Relaxed structures: F-43m HoAuSn(110) on R-3m RbTbS2(10-11)

2 cells of HoAuSn(110) on 2 of RbTbS2(10-11), with [1-12] along [01-1-1]; the film is strained by +4.7% and −4.1% in the plane and +0.4% along its normal. The learned potential PET-MAD placed the film on the substrate, for up to three pairs of terminations. DFT then relaxed up to 6 Å on each side of the interface, with the rest of the substrate held and the rest of the film rigid, and the same atoms of each slab alone.

The interface (20 Au, 20 Ho, 12 Rb, 24 S, 20 Sn and 12 Tb atoms), relaxed in r2SCAN+rVV10:
108
Lattice="-2.031 7.6996 0 -8.1239 0 0 0 0 57.6" pbc="T T F"
Rb -6.118 4.832 6.866
S -8.092 7.113 7.868
S -4.094 7.058 7.902
Tb -8.137 0.679 8.964
Tb -4.052 0.741 9.011
S -6.111 2.524 9.686
S -2.013 2.456 9.751
Rb -4.006 4.947 10.425
Rb -8.177 4.963 10.401
S -2.018 7.463 11.442
S -6.105 7.459 11.456
Tb -6.095 1.474 12.295
Tb -2.027 1.453 12.307
S -8.124 3.079 13.221
S -4.062 3.079 13.221
Rb -6.093 5.557 14.026
Rb -2.031 5.557 14.026
S -6.093 0.335 14.83
S -2.031 0.335 14.83
Tb -8.124 1.975 15.764
Tb -4.062 1.975 15.764
S -6.093 3.614 16.698
S -2.031 3.614 16.698
Rb -8.124 6.093 17.503
Rb -4.062 6.093 17.503
S -8.124 0.871 18.307
S -4.062 0.871 18.307
Tb -6.093 2.51 19.241
Tb -2.031 2.51 19.241
S -8.124 4.15 20.175
S -4.062 4.15 20.175
Rb -6.093 6.628 20.979
Rb -2.031 6.628 20.979
S -6.093 1.407 21.784
S -2.031 1.407 21.784
Tb -8.116 3.038 22.698
Tb -4.081 3.053 22.694
S -2.027 4.642 23.689
S -6.118 4.668 23.737
Rb -8.195 7.122 24.465
Rb -3.992 7.072 24.58
S -8.138 1.857 25.182
S -4.1 1.914 25.152
Tb -2.007 3.396 26.12
Tb -6.197 3.378 26.247
S -4.002 4.854 27.122
S -8.277 5.247 27.29
Rb -6.142 7.521 27.343
Sn -1.574 1.377 29.137
Au -6.752 2.035 29.075
Ho -9.362 6.937 29.219
Ho -4.143 3.179 29.308
Au -4.003 6.157 29.446
Sn -6.723 4.837 29.571
Sn -5.776 1.17 31.621
Ho -8.335 2.994 31.6
Au -8.111 5.96 31.645
Au -2.948 2.131 31.657
Sn -2.705 5.009 31.678
Ho -5.32 7.003 31.694
Sn -1.715 1.161 33.997
Au -7.044 2.118 33.998
Ho -4.293 3.088 33.998
Sn -6.792 5.011 33.997
Au -3.997 5.968 33.998
Ho -9.371 6.938 33.998
Sn -5.777 1.161 36.354
Au -2.982 2.118 36.355
Ho -8.355 3.088 36.355
Sn -2.73 5.011 36.354
Au -8.059 5.968 36.355
Ho -5.309 6.938 36.355
Sn -1.715 1.161 38.711
Au -7.044 2.118 38.712
Ho -4.293 3.088 38.712
Sn -6.792 5.011 38.711
Au -3.997 5.968 38.712
Ho -9.371 6.938 38.712
Sn -5.777 1.161 41.068
Au -2.982 2.118 41.069
Ho -8.355 3.088 41.069
Sn -2.73 5.011 41.068
Au -8.059 5.968 41.069
Ho -5.309 6.938 41.069
Sn -1.715 1.161 43.425
Au -7.044 2.118 43.426
Ho -4.293 3.088 43.426
Sn -6.792 5.011 43.425
Au -3.997 5.968 43.426
Ho -9.371 6.938 43.426
Sn -5.777 1.161 45.782
Au -2.982 2.118 45.783
Ho -8.355 3.088 45.783
Sn -2.73 5.011 45.782
Au -8.059 5.968 45.783
Ho -5.309 6.938 45.783
Sn -1.706 1.162 48.187
Au -7.032 2.109 48.153
Ho -4.291 3.079 48.176
Sn -6.783 5.012 48.187
Au -3.986 5.958 48.153
Ho -9.368 6.929 48.176
Ho -8.362 3.107 50.483
Ho -5.316 6.956 50.483
Au -3.124 2.245 50.553
Au -8.202 6.095 50.553
Sn -5.802 1.219 50.711
Sn -2.756 5.069 50.711

The slab of R-3m RbTbS2(10-11) alone (12 Rb, 24 S and 12 Tb atoms), relaxed in r2SCAN+rVV10:
48
Lattice="-2.031 7.6996 0 -8.1239 0 0 0 0 34.56" pbc="T T F"
Rb -6.118 4.832 6.642
S -8.092 7.113 7.644
S -4.094 7.058 7.678
Tb -8.137 0.679 8.741
Tb -4.052 0.741 8.787
S -6.111 2.524 9.463
S -2.013 2.456 9.527
Rb -4.006 4.947 10.201
Rb -8.177 4.963 10.178
S -6.105 7.459 11.232
S -2.018 7.463 11.219
Tb -6.095 1.474 12.072
Tb -2.027 1.453 12.083
S -8.124 3.079 12.998
S -4.062 3.079 12.998
Rb -6.093 5.557 13.802
Rb -2.031 5.557 13.802
S -6.093 0.335 14.607
S -2.031 0.335 14.607
Tb -8.124 1.975 15.541
Tb -4.062 1.975 15.541
S -6.093 3.614 16.474
S -2.031 3.614 16.474
Rb -8.124 6.093 17.279
Rb -4.062 6.093 17.279
S -8.124 0.871 18.084
S -4.062 0.871 18.084
Tb -6.093 2.51 19.017
Tb -2.031 2.51 19.017
S -8.124 4.15 19.951
S -4.062 4.15 19.951
Rb -6.093 6.628 20.756
Rb -2.031 6.628 20.756
S -6.093 1.407 21.56
S -2.031 1.407 21.56
Tb -8.126 3.032 22.481
Tb -4.06 3.014 22.486
S -6.081 4.738 23.337
S -2.043 4.735 23.348
Rb -8.177 7.244 24.36
Rb -4.008 7.23 24.382
S -8.142 2.028 25.043
S -4.046 1.962 25.108
Tb -6.103 3.754 25.782
Tb -2.019 3.811 25.822
S -8.092 5.145 26.893
S -4.093 5.1 26.922
Rb -6.077 7.385 27.926

The strained slab of F-43m HoAuSn(110) alone (20 Au, 20 Ho and 20 Sn atoms), relaxed in r2SCAN+rVV10:
60
Lattice="-2.031 7.6996 0 -8.1239 0 0 0 0 35.84" pbc="T T F"
Sn -1.809 1.233 7.124
Sn -6.886 5.083 7.124
Au -7.158 2.205 7.384
Ho -4.348 3.121 7.418
Au -4.11 6.055 7.384
Ho -9.425 6.971 7.417
Sn -5.78 1.126 9.646
Sn -2.734 4.976 9.646
Au -2.999 2.084 9.68
Ho -8.373 3.048 9.67
Au -8.077 5.934 9.68
Ho -5.326 6.897 9.67
Sn -1.721 1.123 12.021
Au -7.05 2.08 12.022
Ho -4.3 3.05 12.022
Sn -6.799 4.973 12.021
Au -4.004 5.93 12.022
Ho -9.377 6.9 12.022
Sn -5.783 1.123 14.379
Au -2.988 2.08 14.38
Ho -8.362 3.05 14.379
Sn -2.737 4.973 14.379
Au -8.066 5.93 14.38
Ho -5.315 6.9 14.379
Sn -1.721 1.123 16.736
Au -7.05 2.08 16.737
Ho -4.3 3.05 16.737
Sn -6.799 4.973 16.736
Au -4.004 5.93 16.737
Ho -9.377 6.9 16.737
Sn -5.783 1.123 19.093
Au -2.988 2.08 19.094
Ho -8.362 3.05 19.094
Sn -2.737 4.973 19.093
Au -8.066 5.93 19.094
Ho -5.315 6.9 19.094
Sn -1.721 1.123 21.45
Sn -6.799 4.973 21.45
Au -7.05 2.08 21.451
Ho -4.3 3.05 21.451
Au -4.004 5.93 21.451
Ho -9.377 6.9 21.451
Sn -5.783 1.123 23.807
Au -2.988 2.08 23.808
Ho -8.362 3.05 23.808
Sn -2.737 4.973 23.807
Au -8.066 5.93 23.808
Ho -5.315 6.9 23.808
Sn -1.712 1.124 26.211
Au -7.039 2.071 26.178
Ho -4.298 3.041 26.201
Sn -6.79 4.974 26.211
Au -3.993 5.92 26.178
Ho -9.375 6.891 26.201
Ho -8.369 3.068 28.507
Ho -5.323 6.918 28.507
Au -3.131 2.207 28.578
Au -8.209 6.056 28.578
Sn -5.809 1.181 28.736
Sn -2.763 5.031 28.736
